Relaxed structures from a DFT study of interstitial H in amorphous Ga-Zn oxide (Ga:Zn = 1:2)

They can include metastable forms and reference structures, such as a clean host or a free molecule. Learned potentials proposed many of the starting structures, and made any amorphous part.

A periodic cell (Ga24HO84Zn48, charge +1), relaxed in r2SCAN:
157
Lattice="12.5407 0 0 0 12.5407 0 0 0 12.5407" pbc="T T T"
O 6.981 11.528 0.014
O 11.796 0.65 0.053
Zn 11.232 7.239 0.113
Ga 7.222 7.77 0.197
Zn 2.155 11.114 0.152
O 6.816 3.107 0.428
O 0.376 10.36 0.401
Zn 1.044 3.931 0.546
O 8.894 1.295 0.621
Ga 5.584 10.5 0.595
O 9.627 6.432 0.882
O 4.56 1.458 0.977
Ga 10.208 4.688 1.004
O 1.895 5.656 1.032
O 9.977 10.94 1.041
Ga 11.668 11.588 1.007
Zn 2.691 1.105 1.194
Zn 7.072 4.85 1.232
Zn 8.372 12.003 1.248
Ga 3.215 6.952 1.35
O 11.933 4.488 1.603
Zn 12.112 1.723 1.714
O 12.23 7.406 1.736
Zn 0.725 8.975 1.696
O 1.432 2.464 1.893
O 7.371 7.953 2.043
O 2.59 8.495 2.055
O 8.911 3.948 2.176
O 2.472 11.925 2.162
Ga 8.921 2.083 2.271
O 4.718 6.718 2.392
O 5.319 10.053 2.353
Zn 5.474 2.111 2.527
Ga 0.286 5.877 2.555
O 12.261 12.339 2.617
Zn 9.193 7.311 2.66
O 4.159 3.606 2.771
Ga 5.743 8.301 2.885
O 10.589 1.759 2.97
O 7.318 1.771 3.138
O 6.631 4.892 3.11
Zn 4.116 11.352 3.123
Ga 2.367 3.383 3.236
O 7.999 11.516 3.154
O 10.022 8.851 3.448
Ga 4.867 5.165 3.462
O 0.582 9.77 3.489
Ga 1.241 11.512 3.542
O 1.591 4.991 3.576
O 5.122 0.36 3.855
Ga 8.207 4.546 3.945
Zn 2.407 8.938 3.93
Ga 9.129 10.3 4.016
Ga 6.976 0.19 4.067
O 9.253 5.985 4.093
Ga 11.219 0.453 4.174
Zn 11.768 8.547 4.206
O 12.272 6.639 4.313
O 2.868 10.774 4.524
O 5.402 8.348 4.672
O 2.536 2.468 4.83
O 10.366 11.431 4.827
O 0.406 12.415 5.03
O 4.189 5.415 5.105
Zn 1.358 5.958 5.25
Zn 4.136 1.238 5.283
Zn 10.741 5.905 5.291
O 8.176 3.482 5.449
O 2.254 7.758 5.45
O 8.122 9.798 5.526
O 10.647 1.34 5.745
Zn 4.22 7.234 5.688
O 7.375 0.598 5.826
Zn 1.304 1.352 5.864
O 5.118 2.733 6.018
Zn 3.495 3.872 6.04
O 11.509 4.284 6.069
O 12.261 9.136 6.137
Zn 6.312 9.301 6.085
Zn 11.965 11.031 6.139
Ga 6.884 2.394 6.231
Zn 10.017 3.061 6.178
H 8.449 10.305 6.314
Zn 3.417 11.087 6.349
Zn 9.462 0.042 6.351
O 2.968 0.461 6.666
O 1.836 4.807 6.816
O 5.347 10.865 6.845
Ga 1.425 8.645 6.872
O 10.107 6.656 6.993
Ga 0.217 3.929 7.356
O 0.649 2.159 7.472
Zn 11.345 8.062 7.509
O 3.953 7.22 7.581
O 6.785 8.072 7.559
O 2.229 10.105 7.555
O 8.659 11.41 7.554
Zn 6.843 11.983 7.606
Zn 8.565 7.572 7.716
O 11.336 11.679 7.828
O 0.658 7.389 8.017
O 6.844 1.923 8.09
O 9.468 3.318 8.055
Zn 2.611 6.071 8.151
Zn 10.056 5.149 8.312
Zn 12.046 0.831 8.394
Ga 2.643 0.895 8.452
Ga 5.413 7.488 8.641
O 9.963 8.984 8.567
Zn 4.852 10.644 8.745
Ga 9.951 10.846 8.754
O 3.387 2.514 8.931
O 11.908 4.612 8.943
Zn 5.238 2.186 9.111
Ga 8.262 2.568 9.138
O 1.17 0.151 9.291
Zn 1.942 10.88 9.334
O 3.698 12.066 9.278
O 8.983 6.366 9.446
Zn 0.282 6.204 9.534
O 6.618 11.28 9.535
O 5.741 6.065 9.695
O 4.998 8.977 9.69
O 2.173 5.442 9.868
O 11.457 1.624 10.045
Zn 9.723 7.91 10.258
Zn 2.612 3.6 10.383
O 7.564 3.682 10.414
Zn 7.498 5.583 10.37
O 8.525 1.328 10.538
O 9.822 11.351 10.496
Zn 11.551 3.46 10.586
Zn 6.736 9.629 10.563
O 1.98 9.652 10.794
Zn 7.066 0.038 10.885
O 5.478 1.326 10.853
Zn 3.991 0.036 11.15
Zn 0.643 1.129 11.093
Zn 10.3 0.565 11.187
Zn 0.284 9.004 11.229
O 0.897 3.206 11.344
O 0.162 6.922 11.299
Zn 3.816 8.965 11.287
Zn 4.887 5.747 11.386
O 8.234 8.67 11.414
O 10.951 8.765 11.457
O 4.162 3.954 11.591
Zn 1.916 6.242 11.638
Ga 8.352 2.709 11.904
Zn 9.586 10.077 11.93
O 2.241 0.441 11.958
O 10.022 3.695 11.981
O 3.616 7.133 12.063
Ga 5.2 2.592 12.215
O 4.049 10.874 12.19
O 6.792 6.032 12.293
O 5.789 8.866 12.299

A periodic cell (Ga24HO84Zn48, charge +1), relaxed in HSE06:
157
Lattice="12.5407 0 0 0 12.5407 0 0 0 12.5407" pbc="T T T"
O 6.974 11.529 0.014
O 11.801 0.63 0.052
Zn 11.241 7.243 0.13
Zn 2.148 11.117 0.129
Ga 7.214 7.78 0.195
O 6.824 3.111 0.423
O 0.376 10.35 0.41
O 8.886 1.299 0.635
Zn 1.045 3.931 0.563
Ga 5.58 10.503 0.594
O 9.642 6.424 0.9
O 4.561 1.476 0.978
Ga 10.209 4.683 1.019
O 1.914 5.649 1.019
O 9.974 10.944 1.027
Ga 11.667 11.575 1.008
Zn 2.696 1.1 1.193
Zn 7.077 4.851 1.226
Zn 8.367 12.001 1.247
Ga 3.216 6.948 1.348
O 11.934 4.498 1.609
Zn 12.118 1.694 1.716
O 12.256 7.406 1.738
Zn 0.749 8.976 1.71
O 1.433 2.46 1.899
O 7.356 7.957 2.037
O 2.602 8.48 2.072
O 8.918 3.945 2.194
O 2.467 11.928 2.167
Ga 8.924 2.084 2.278
O 5.312 10.054 2.348
O 4.719 6.714 2.384
Zn 5.474 2.113 2.531
Ga 0.274 5.876 2.564
O 12.252 12.323 2.617
Zn 9.172 7.312 2.67
O 4.152 3.607 2.78
Ga 5.731 8.302 2.879
O 10.592 1.746 2.965
O 7.323 1.774 3.144
O 6.626 4.886 3.103
Zn 4.114 11.36 3.126
Ga 2.362 3.386 3.236
O 7.999 11.531 3.165
O 10.012 8.857 3.448
Ga 4.866 5.165 3.452
O 0.588 9.77 3.497
Ga 1.238 11.512 3.539
O 1.585 4.992 3.567
O 5.125 0.365 3.861
Zn 2.411 8.945 3.941
Ga 8.191 4.544 3.95
Ga 9.124 10.305 4.012
Ga 6.975 0.204 4.075
O 9.226 5.986 4.102
Ga 11.216 0.45 4.174
Zn 11.765 8.55 4.196
O 12.257 6.635 4.311
O 2.866 10.782 4.523
O 5.388 8.341 4.662
O 2.533 2.474 4.827
O 10.363 11.431 4.819
O 0.403 12.423 5.018
O 4.188 5.412 5.09
Zn 1.352 5.962 5.24
Zn 4.136 1.252 5.286
Zn 10.725 5.899 5.286
O 8.165 3.484 5.451
O 2.248 7.758 5.458
O 8.113 9.808 5.514
O 10.626 1.334 5.732
Zn 4.215 7.221 5.689
O 7.361 0.607 5.838
Zn 1.308 1.352 5.865
O 5.117 2.739 6.024
Zn 3.492 3.878 6.026
O 11.494 4.285 6.074
O 12.258 9.142 6.135
Zn 6.314 9.275 6.074
Zn 11.956 11.038 6.135
Ga 6.879 2.407 6.247
Zn 10.011 3.053 6.185
Zn 9.439 0.035 6.329
H 8.447 10.298 6.304
Zn 3.411 11.084 6.35
O 2.972 0.463 6.667
O 1.822 4.811 6.811
O 5.343 10.839 6.845
Ga 1.413 8.645 6.87
O 10.111 6.656 6.99
Ga 0.208 3.933 7.351
O 0.63 2.166 7.455
O 6.784 8.047 7.546
Zn 11.341 8.065 7.499
O 8.666 11.389 7.539
O 3.962 7.199 7.581
O 2.228 10.095 7.552
Zn 6.848 11.934 7.592
Zn 8.566 7.556 7.723
O 11.338 11.682 7.828
O 0.655 7.402 8.026
O 6.844 1.982 8.1
O 9.473 3.318 8.062
Zn 2.598 6.073 8.143
Zn 10.063 5.15 8.308
Zn 12.058 0.833 8.399
Ga 2.662 0.885 8.455
Ga 5.417 7.476 8.634
O 9.967 8.985 8.567
Zn 4.856 10.631 8.746
Ga 9.957 10.843 8.742
O 3.386 2.502 8.942
O 11.914 4.616 8.944
Zn 5.243 2.219 9.129
Ga 8.267 2.582 9.149
O 1.183 0.16 9.286
Zn 1.94 10.88 9.323
O 3.7 12.053 9.276
O 8.987 6.368 9.442
Zn 0.295 6.201 9.538
O 6.618 11.282 9.531
O 5.749 6.062 9.691
O 5.005 8.963 9.685
O 2.181 5.448 9.868
O 11.465 1.622 10.049
Zn 9.707 7.924 10.255
Zn 2.619 3.607 10.386
O 7.593 3.689 10.431
Zn 7.502 5.585 10.37
O 8.528 1.335 10.542
O 9.826 11.346 10.48
Zn 11.566 3.455 10.59
Zn 6.728 9.633 10.567
O 1.973 9.671 10.8
Zn 7.064 0.042 10.882
O 5.478 1.33 10.857
Zn 3.993 0.034 11.145
Zn 0.648 1.133 11.097
Zn 10.307 0.557 11.172
Zn 0.283 8.997 11.237
O 0.172 6.932 11.298
Zn 3.814 8.97 11.279
O 0.905 3.211 11.355
Zn 4.893 5.754 11.382
O 8.226 8.675 11.417
O 10.947 8.751 11.462
O 4.183 3.953 11.578
Zn 1.923 6.248 11.638
Ga 8.366 2.708 11.913
Zn 9.595 10.075 11.918
O 2.247 0.442 11.957
O 10.032 3.69 12
O 3.621 7.14 12.066
Ga 5.21 2.595 12.217
O 4.053 10.875 12.189
O 6.797 6.044 12.295
O 5.79 8.876 12.297

A periodic cell (Ga24HO84Zn48, charge +1), relaxed in r2SCAN:
157
Lattice="12.5407 0 0 0 12.5407 0 0 0 12.5407" pbc="T T T"
O 11.828 0.63 0.101
Zn 11.211 7.255 0.056
Zn 2.17 11.072 0.123
O 6.982 11.551 0.12
Ga 7.315 7.704 0.247
O 6.81 3.061 0.422
O 0.393 10.328 0.414
Zn 0.984 3.933 0.541
O 8.916 1.242 0.567
Ga 5.604 10.466 0.615
O 4.511 1.458 0.926
O 9.602 6.484 0.893
Ga 10.174 4.727 0.978
O 1.889 5.635 1.015
Ga 11.695 11.558 1.031
O 10.019 10.87 1.078
Zn 2.648 1.088 1.18
Zn 7.05 4.797 1.251
Ga 3.203 6.924 1.326
Zn 8.433 11.925 1.321
O 11.893 4.51 1.592
O 12.175 7.413 1.721
Zn 0.727 8.943 1.716
Zn 12.093 1.695 1.759
O 1.392 2.452 1.88
O 7.378 7.93 2.087
O 2.587 8.447 2.081
Ga 8.918 2.075 2.202
O 8.898 3.945 2.151
O 2.438 11.91 2.156
O 4.729 6.646 2.315
O 5.295 10.014 2.36
Zn 5.425 2.104 2.482
Ga 0.23 5.891 2.554
O 4.107 3.588 2.736
Zn 9.207 7.339 2.704
O 12.222 12.302 2.669
Ga 5.699 8.242 2.822
O 10.545 1.719 2.973
O 7.294 1.762 3.024
O 6.603 4.831 3.123
Zn 4.089 11.329 3.093
Ga 2.32 3.377 3.22
O 8 11.456 3.22
Ga 4.839 5.128 3.44
O 0.582 9.742 3.511
O 1.524 4.976 3.564
Ga 1.223 11.494 3.559
O 9.948 8.835 3.658
O 5.1 0.349 3.788
Ga 8.198 4.52 3.934
Ga 6.963 0.219 3.968
Zn 2.42 8.91 3.952
O 9.22 5.973 4.097
Ga 11.164 0.43 4.213
O 12.237 6.658 4.311
Zn 11.756 8.574 4.254
Ga 9.045 10.279 4.256
O 2.861 10.761 4.516
O 5.235 8.252 4.582
O 2.489 2.442 4.805
O 10.313 11.449 4.973
O 4.118 5.371 5.064
O 0.396 12.39 5.059
Zn 4.108 1.215 5.222
Zn 1.302 5.936 5.242
Zn 10.688 5.985 5.319
O 8.171 3.441 5.413
O 2.209 7.735 5.483
O 7.371 0.607 5.722
Zn 4.136 7.149 5.714
O 10.675 1.392 5.755
O 8.03 9.816 5.758
Zn 1.282 1.34 5.883
O 5.096 2.722 5.891
Zn 3.456 3.828 6.014
Zn 6.181 9.094 5.964
O 11.461 4.379 6.106
Ga 6.851 2.39 6.206
Zn 10 3.101 6.182
O 12.243 9.145 6.191
Zn 11.988 11.029 6.175
Zn 3.393 11.068 6.342
Zn 9.619 0.098 6.594
O 2.986 0.449 6.654
Zn 7.146 11.444 6.709
O 1.821 4.811 6.808
O 5.335 10.745 6.767
Ga 1.403 8.633 6.902
O 9.996 6.824 6.974
Zn 8.634 8.25 7.105
Ga 0.187 3.958 7.359
O 0.627 2.193 7.458
O 6.784 8.049 7.49
O 3.979 7.178 7.616
Zn 11.345 8.069 7.594
O 2.221 10.097 7.552
O 11.266 11.785 7.805
O 6.819 2.179 8.05
O 8.554 11.822 7.958
O 9.515 3.365 8.07
O 0.625 7.424 8.088
Zn 2.62 6.035 8.159
Zn 10.009 5.25 8.278
Zn 12.097 0.882 8.437
Ga 2.725 0.861 8.454
O 9.894 9.124 8.51
Ga 5.47 7.501 8.63
Zn 5.053 10.73 8.689
Ga 9.966 10.957 8.849
O 3.406 2.497 8.942
O 11.902 4.629 8.933
Zn 5.275 2.258 9.123
Ga 8.261 2.624 9.111
H 7.505 11.445 9.097
O 1.224 0.139 9.26
Zn 2.015 10.867 9.332
O 3.781 12.026 9.273
Zn 0.257 6.187 9.578
O 5.066 9.032 9.664
O 6.769 11.217 9.733
O 5.866 6.161 9.755
O 9.319 6.162 9.808
O 2.163 5.416 9.859
O 11.471 1.609 10.098
Zn 9.705 7.939 10.132
Zn 2.603 3.58 10.383
O 7.527 3.696 10.416
Zn 7.616 5.61 10.39
O 8.517 1.356 10.51
Zn 11.522 3.479 10.547
O 9.88 11.383 10.6
Zn 6.75 9.467 10.65
O 5.484 1.313 10.842
O 2.018 9.666 10.811
Zn 7.086 0.126 11.077
Zn 0.644 1.13 11.115
Zn 4.002 0.026 11.161
Zn 0.325 8.988 11.218
Zn 10.277 0.624 11.295
O 0.89 3.202 11.339
O 0.206 6.928 11.33
O 10.989 8.762 11.348
Zn 3.848 8.956 11.255
Zn 4.956 5.758 11.396
O 4.191 3.971 11.538
O 8.298 8.624 11.454
Zn 1.951 6.207 11.625
O 2.24 0.4 11.937
Ga 8.342 2.736 11.87
O 10.016 3.68 11.991
O 3.635 7.134 12.042
Zn 9.655 10.029 11.954
Ga 5.188 2.599 12.191
O 4.09 10.847 12.183
O 6.819 5.992 12.332
O 5.849 8.813 12.354

A periodic cell (Ga24HO84Zn48, charge +1), relaxed in HSE06:
157
Lattice="12.5407 0 0 0 12.5407 0 0 0 12.5407" pbc="T T T"
O 11.833 0.614 0.104
Zn 11.222 7.252 0.069
Zn 2.163 11.075 0.103
O 6.977 11.549 0.123
Ga 7.3 7.716 0.244
O 6.82 3.067 0.417
O 0.393 10.319 0.423
O 8.912 1.245 0.576
Zn 0.991 3.933 0.559
Ga 5.6 10.469 0.616
O 4.511 1.479 0.927
O 9.621 6.473 0.912
Ga 10.175 4.719 0.992
O 1.92 5.62 0.995
Ga 11.694 11.547 1.034
O 10.018 10.874 1.065
Zn 2.653 1.084 1.18
Zn 7.058 4.798 1.245
Ga 3.205 6.92 1.322
Zn 8.43 11.92 1.322
O 11.893 4.514 1.599
O 12.205 7.406 1.719
Zn 0.745 8.942 1.726
Zn 12.098 1.671 1.764
O 1.394 2.447 1.888
O 7.362 7.936 2.08
O 2.595 8.432 2.093
Ga 8.919 2.077 2.205
O 8.902 3.942 2.166
O 2.433 11.914 2.162
O 4.727 6.649 2.314
O 5.285 10.015 2.355
Zn 5.423 2.104 2.486
Ga 0.208 5.887 2.571
O 4.102 3.59 2.746
Zn 9.183 7.339 2.714
O 12.214 12.289 2.67
Ga 5.689 8.246 2.822
O 10.545 1.705 2.967
O 7.297 1.764 3.023
O 6.597 4.83 3.115
Zn 4.086 11.338 3.099
Ga 2.316 3.382 3.221
O 7.998 11.467 3.23
Ga 4.837 5.131 3.43
O 0.586 9.743 3.515
O 1.516 4.978 3.555
Ga 1.22 11.493 3.557
O 9.939 8.842 3.656
O 5.101 0.356 3.791
Ga 8.181 4.52 3.939
Ga 6.962 0.231 3.97
Zn 2.418 8.916 3.959
O 9.195 5.973 4.105
Ga 11.159 0.427 4.212
Zn 11.75 8.577 4.247
O 12.22 6.654 4.314
Ga 9.041 10.284 4.256
O 2.858 10.765 4.516
O 5.239 8.25 4.582
O 2.488 2.449 4.803
O 4.115 5.372 5.049
O 10.315 11.446 4.968
O 0.394 12.398 5.048
Zn 4.111 1.229 5.228
Zn 1.3 5.941 5.233
Zn 10.67 5.977 5.317
O 8.158 3.443 5.415
O 2.207 7.734 5.489
O 7.348 0.615 5.724
O 10.653 1.386 5.742
Zn 4.138 7.142 5.711
O 8.027 9.824 5.753
Zn 1.287 1.343 5.882
O 5.095 2.727 5.908
Zn 3.455 3.835 5.999
Zn 6.186 9.097 5.96
O 11.444 4.379 6.113
Ga 6.846 2.397 6.217
Zn 9.99 3.093 6.187
O 12.246 9.153 6.187
Zn 11.988 11.037 6.169
Zn 3.391 11.067 6.342
Zn 9.629 0.08 6.594
O 2.987 0.45 6.654
Zn 7.144 11.45 6.702
O 1.806 4.814 6.804
O 5.336 10.741 6.771
Ga 1.395 8.632 6.9
O 9.999 6.829 6.971
Zn 8.628 8.238 7.109
O 0.607 2.197 7.441
Ga 0.176 3.959 7.355
O 6.78 8.032 7.475
O 2.221 10.088 7.546
O 3.99 7.156 7.612
Zn 11.34 8.08 7.581
O 11.261 11.787 7.804
O 8.552 11.814 7.957
O 6.819 2.197 8.059
O 9.508 3.365 8.074
Zn 2.622 6.024 8.149
O 0.615 7.442 8.094
Zn 10.011 5.249 8.279
Zn 12.109 0.88 8.445
Ga 2.738 0.853 8.453
O 9.891 9.126 8.508
Ga 5.474 7.49 8.621
Zn 5.06 10.723 8.69
Ga 9.963 10.955 8.842
O 3.407 2.483 8.95
O 11.908 4.63 8.934
Zn 5.279 2.273 9.141
Ga 8.262 2.627 9.118
H 7.505 11.442 9.091
O 1.237 0.142 9.255
Zn 2.018 10.865 9.321
O 3.785 12.019 9.27
Zn 0.274 6.186 9.573
O 5.872 6.159 9.748
O 5.073 9.021 9.656
O 6.776 11.218 9.728
O 9.309 6.173 9.792
O 2.173 5.419 9.856
O 11.48 1.607 10.104
Zn 9.691 7.946 10.136
Zn 2.611 3.585 10.385
O 7.54 3.692 10.425
Zn 7.617 5.604 10.389
O 8.522 1.36 10.515
Zn 11.54 3.475 10.55
O 9.891 11.377 10.59
Zn 6.746 9.473 10.651
O 5.487 1.311 10.849
O 2.013 9.681 10.813
Zn 7.089 0.125 11.076
Zn 0.648 1.135 11.124
Zn 4.003 0.023 11.158
Zn 0.325 8.978 11.224
Zn 3.848 8.963 11.246
Zn 10.286 0.616 11.287
O 0.9 3.207 11.35
O 0.218 6.932 11.326
Zn 4.962 5.764 11.39
O 10.986 8.746 11.353
O 4.215 3.967 11.521
O 8.289 8.629 11.459
Zn 1.961 6.212 11.622
O 2.245 0.401 11.938
Ga 8.354 2.733 11.876
Zn 9.666 10.025 11.945
O 10.018 3.68 12.005
O 3.642 7.142 12.043
Ga 5.201 2.6 12.191
O 4.092 10.849 12.183
O 6.823 6.005 12.334
O 5.847 8.825 12.349

A periodic cell (Ga24HO84Zn48, charge +1), relaxed in r2SCAN:
157
Lattice="12.5407 0 0 0 12.5407 0 0 0 12.5407" pbc="T T T"
O 6.978 11.543 0.017
O 11.798 0.653 0.061
Zn 11.258 7.234 0.123
Zn 2.151 11.123 0.143
Ga 7.211 7.774 0.214
O 6.817 3.114 0.431
O 0.374 10.368 0.411
Zn 1.056 3.926 0.543
O 8.904 1.323 0.639
Ga 5.583 10.511 0.597
O 9.647 6.427 0.881
O 4.561 1.467 0.968
Ga 10.22 4.681 1.003
O 1.913 5.648 1.029
Ga 11.664 11.592 1.016
O 9.966 10.951 1.088
Zn 2.695 1.107 1.193
Zn 7.068 4.852 1.244
Zn 8.366 12.042 1.236
Ga 3.228 6.952 1.35
O 11.944 4.482 1.604
Zn 12.112 1.725 1.723
O 12.265 7.4 1.736
Zn 0.746 8.98 1.697
O 1.433 2.463 1.894
O 7.375 7.96 2.058
O 2.609 8.497 2.056
O 8.928 3.976 2.207
O 2.466 11.93 2.163
Ga 8.927 2.108 2.292
O 4.731 6.723 2.394
O 5.329 10.066 2.357
Zn 5.472 2.134 2.515
Ga 0.297 5.868 2.556
Zn 9.218 7.308 2.629
O 12.255 12.338 2.629
O 4.152 3.615 2.769
Ga 5.747 8.316 2.906
O 10.593 1.766 2.986
O 7.313 1.795 3.133
O 6.626 4.885 3.119
Zn 4.113 11.358 3.115
O 7.996 11.545 3.148
Ga 2.365 3.381 3.237
O 10.089 8.85 3.373
Ga 4.861 5.17 3.466
O 0.603 9.766 3.492
Ga 1.241 11.512 3.549
O 1.6 4.993 3.58
O 5.11 0.375 3.837
Zn 2.437 8.942 3.933
Ga 9.16 10.303 3.899
Ga 6.959 0.215 4.049
Ga 8.2 4.574 3.968
O 9.188 6.061 4.147
Ga 11.213 0.447 4.183
Zn 11.802 8.535 4.199
O 12.254 6.618 4.313
O 2.875 10.784 4.526
O 5.346 8.377 4.681
O 2.526 2.466 4.831
O 10.331 11.416 4.814
O 0.393 12.4 5.04
O 4.184 5.413 5.11
H 8.386 8.509 5.13
O 8.092 9.429 5.207
Zn 4.13 1.241 5.274
Zn 10.721 5.913 5.305
Zn 1.346 5.957 5.254
O 8.181 3.48 5.449
O 2.237 7.757 5.451
Zn 4.202 7.231 5.691
O 7.358 0.593 5.811
O 10.632 1.306 5.758
Zn 1.296 1.342 5.865
O 5.115 2.735 6.002
Zn 3.488 3.869 6.042
O 11.484 4.288 6.075
O 12.248 9.132 6.13
Zn 6.32 9.321 6.092
Zn 11.924 11.027 6.149
Ga 6.881 2.396 6.231
Zn 10.017 3.031 6.193
Zn 9.382 0.016 6.292
Zn 3.415 11.087 6.351
O 2.97 0.461 6.663
O 1.823 4.804 6.816
O 5.36 10.856 6.845
Ga 1.412 8.651 6.87
O 10.088 6.682 7.002
Ga 0.203 3.927 7.354
O 0.626 2.156 7.462
O 6.786 8.073 7.549
Zn 11.331 8.087 7.525
O 3.953 7.204 7.583
O 2.247 10.092 7.561
Zn 6.854 11.917 7.627
O 8.684 11.581 7.684
Zn 8.565 7.597 7.809
O 11.417 11.605 7.89
O 0.645 7.4 8.021
O 6.842 1.969 8.088
O 9.478 3.326 8.065
Zn 2.599 6.068 8.149
Zn 10.055 5.16 8.307
Zn 12.043 0.81 8.39
Ga 2.655 0.899 8.45
Ga 5.413 7.48 8.635
O 9.95 8.996 8.601
Zn 4.833 10.626 8.754
Ga 9.959 10.868 8.78
O 3.387 2.525 8.919
O 11.906 4.619 8.943
Zn 5.24 2.208 9.106
Ga 8.269 2.566 9.14
O 1.181 0.169 9.294
Zn 1.925 10.889 9.325
O 3.701 12.066 9.27
Zn 0.28 6.21 9.534
O 9.001 6.376 9.475
O 6.589 11.253 9.563
O 5.763 6.069 9.696
O 4.989 8.959 9.693
O 2.172 5.446 9.869
O 11.46 1.622 10.04
Zn 9.738 7.92 10.298
Zn 2.612 3.603 10.377
O 7.579 3.685 10.42
Zn 7.511 5.584 10.389
O 8.525 1.328 10.546
O 9.844 11.343 10.54
Zn 11.552 3.459 10.577
Zn 6.729 9.612 10.579
O 5.48 1.331 10.843
O 1.974 9.672 10.798
Zn 7.067 0.035 10.872
Zn 3.995 0.038 11.143
Zn 0.645 1.134 11.092
Zn 10.307 0.568 11.185
Zn 0.281 9.02 11.237
O 0.899 3.208 11.339
O 0.169 6.936 11.296
Zn 3.807 8.971 11.29
Zn 4.89 5.752 11.379
O 8.234 8.671 11.441
O 10.955 8.776 11.499
O 4.169 3.958 11.576
Zn 1.919 6.244 11.64
Ga 8.356 2.713 11.907
O 2.246 0.448 11.955
O 10.03 3.695 11.983
Zn 9.579 10.08 11.971
O 3.62 7.136 12.061
Ga 5.205 2.597 12.206
O 4.049 10.879 12.19
O 6.792 6.035 12.305
O 5.783 8.87 12.309

A periodic cell (Ga24HO84Zn48, charge +1), relaxed in HSE06:
157
Lattice="12.5407 0 0 0 12.5407 0 0 0 12.5407" pbc="T T T"
O 6.97 11.544 0.02
O 11.805 0.633 0.063
Zn 11.267 7.237 0.137
Zn 2.143 11.123 0.117
Ga 7.205 7.782 0.213
O 6.826 3.117 0.422
O 0.373 10.356 0.42
O 8.899 1.323 0.646
Zn 1.055 3.926 0.56
Ga 5.58 10.511 0.596
O 9.662 6.419 0.897
O 4.561 1.484 0.97
Ga 10.22 4.676 1.016
O 1.93 5.64 1.016
Ga 11.663 11.578 1.018
O 9.965 10.951 1.077
Zn 2.698 1.1 1.192
Zn 7.07 4.85 1.235
Zn 8.363 12.037 1.237
Ga 3.227 6.947 1.347
O 11.943 4.492 1.608
Zn 12.118 1.696 1.727
O 12.288 7.4 1.738
Zn 0.768 8.98 1.711
O 1.433 2.458 1.9
O 7.36 7.961 2.052
O 2.619 8.48 2.073
O 8.934 3.97 2.22
O 2.46 11.932 2.169
Ga 8.93 2.107 2.292
O 4.731 6.717 2.385
O 5.32 10.065 2.351
Zn 5.469 2.133 2.519
Ga 0.282 5.868 2.566
Zn 9.199 7.31 2.637
O 12.246 12.321 2.631
O 4.144 3.615 2.777
Ga 5.733 8.315 2.896
O 10.594 1.751 2.979
O 7.317 1.794 3.13
O 6.621 4.877 3.11
Zn 4.11 11.365 3.118
Ga 2.359 3.384 3.238
O 7.994 11.553 3.16
O 10.074 8.854 3.384
Ga 4.861 5.169 3.454
O 0.61 9.766 3.499
Ga 1.239 11.511 3.548
O 1.59 4.993 3.571
O 5.113 0.378 3.842
Zn 2.439 8.947 3.944
Ga 9.153 10.309 3.904
Ga 8.187 4.571 3.968
Ga 6.958 0.228 4.053
O 9.167 6.056 4.149
Ga 11.211 0.444 4.184
Zn 11.798 8.539 4.193
O 12.24 6.616 4.31
O 2.875 10.789 4.526
O 5.33 8.366 4.668
O 2.522 2.47 4.828
O 10.324 11.419 4.815
O 0.392 12.407 5.03
O 4.182 5.409 5.093
H 8.392 8.521 5.13
Zn 1.338 5.96 5.244
O 8.085 9.431 5.205
Zn 4.13 1.255 5.276
Zn 10.705 5.91 5.3
O 8.172 3.482 5.447
O 2.23 7.757 5.46
O 10.62 1.305 5.745
Zn 4.194 7.216 5.691
O 7.348 0.604 5.815
Zn 1.3 1.343 5.869
O 5.116 2.741 6.001
Zn 3.486 3.874 6.026
O 11.471 4.294 6.081
O 12.246 9.14 6.128
Zn 6.31 9.289 6.08
Zn 11.918 11.037 6.148
Ga 6.876 2.408 6.242
Zn 10.014 3.028 6.196
Zn 9.358 0.023 6.271
Zn 3.411 11.086 6.353
O 2.975 0.462 6.665
O 1.81 4.81 6.811
O 5.361 10.831 6.848
Ga 1.399 8.652 6.87
O 10.09 6.688 6.997
Ga 0.193 3.932 7.35
O 0.607 2.165 7.445
O 6.783 8.052 7.54
Zn 11.323 8.096 7.516
O 3.962 7.182 7.582
O 2.247 10.083 7.557
Zn 6.865 11.861 7.624
O 8.7 11.605 7.694
Zn 8.565 7.586 7.808
O 11.43 11.605 7.896
O 0.637 7.418 8.032
O 6.842 2.026 8.094
O 9.483 3.328 8.068
Zn 2.591 6.067 8.141
Zn 10.06 5.163 8.301
Zn 12.056 0.815 8.398
Ga 2.677 0.89 8.454
Ga 5.416 7.467 8.63
O 9.945 9.006 8.595
Zn 4.836 10.611 8.756
Ga 9.97 10.874 8.775
O 3.39 2.514 8.928
O 11.911 4.625 8.943
Zn 5.25 2.243 9.126
Ga 8.276 2.576 9.145
O 1.198 0.182 9.291
Zn 1.921 10.893 9.314
O 3.703 12.051 9.269
Zn 0.293 6.209 9.537
O 9.003 6.38 9.468
O 6.589 11.248 9.564
O 5.769 6.063 9.692
O 4.993 8.943 9.689
O 2.178 5.451 9.868
O 11.467 1.62 10.048
Zn 9.718 7.938 10.289
Zn 2.619 3.609 10.38
O 7.607 3.691 10.431
Zn 7.515 5.585 10.386
O 8.526 1.334 10.547
O 9.855 11.339 10.533
Zn 11.568 3.456 10.579
Zn 6.718 9.611 10.585
O 5.48 1.333 10.846
O 1.966 9.692 10.802
Zn 7.067 0.036 10.871
Zn 3.997 0.034 11.138
Zn 0.651 1.138 11.097
Zn 10.312 0.564 11.178
Zn 0.279 9.013 11.242
O 0.179 6.944 11.295
Zn 3.803 8.975 11.282
O 0.908 3.213 11.35
Zn 4.896 5.758 11.376
O 8.227 8.675 11.445
O 10.95 8.759 11.498
O 4.191 3.955 11.563
Zn 1.926 6.248 11.639
Ga 8.369 2.711 11.911
O 2.252 0.446 11.954
O 10.037 3.691 12
Zn 9.591 10.076 11.962
O 3.624 7.142 12.063
Ga 5.215 2.597 12.207
O 4.052 10.877 12.189
O 6.798 6.045 12.305
O 5.784 8.877 12.309
